Cu6TaVTe8 (P-4m2)

The starting structure is a guess, made by putting other elements into another crystal's structure, and relaxing or resizing it with learned potentials.

Our DFT code relaxed the cell in r2SCAN, with our DFT code's soft PAW datasets, plane waves to 500 eV, Gaussian smearing of 0.02 eV. A copy was also relaxed with PBEsol (our DFT code) and the machine-learned potential MACE-MPA-0.

Computing times, on virtual CPUs of a shared AMD EPYC server
Method | k-points | One run
r2SCAN (our DFT code) | 3×3×5 | 84 s on 2 CPUs
r2SCAN (VASP) | 3×3×5 | not given
PBEsol (our DFT code) | 3×3×5 | 97 s on 1 CPU
SCAN (VASP) | 3×3×5 | not given
MN15-L (VASP) | 3×3×5 | not given
HSE06 (our DFT code) | 2×2×3 | 1.8 min on 2 CPUs
MACE-MPA-0 | n/a | under 1 s on 1 CPU
One run is the wall time to compute the 16-atom cell from scratch, at fixed geometry with those k-points, plus any analysis of its bands, orbitals and charges, which differs between methods. Semilocal runs correct the energies, forces and stresses of HSE06 (our DFT code) for a coarse k-mesh, and a single run's time leaves them out.

data_Cu6TaVTe8
_symmetry_space_group_name_H-M 'P-4m2'
_symmetry_Int_Tables_number 115
_cell_length_a 8.391
_cell_length_b 8.391
_cell_length_c 5.932
_cell_angle_alpha 90
_cell_angle_beta 90
_cell_angle_gamma 90
loop_
_atom_site_label
_atom_site_fract_x
_atom_site_fract_y
_atom_site_fract_z
V1 0 0 0.5
Cu1 0 0 0
Cu2 0.5 0.5 0
Cu3 0.2502 0.2502 0.5
Te1 0.2487 0 0.2513
Te2 0.2419 0.5 0.2418
Ta1 0.5 0.5 0.5

Property | r2SCAN | PBEsol | MACE-MPA-0
Formation energy (eV/atom) | −0.316 | −0.208 | −0.284
Bulk modulus (GPa) | n/a | 36 | 29
Shear modulus (GPa) | n/a | 22 | 20

At 0 K, PBEsol finds no imaginary vibration at the zone centre.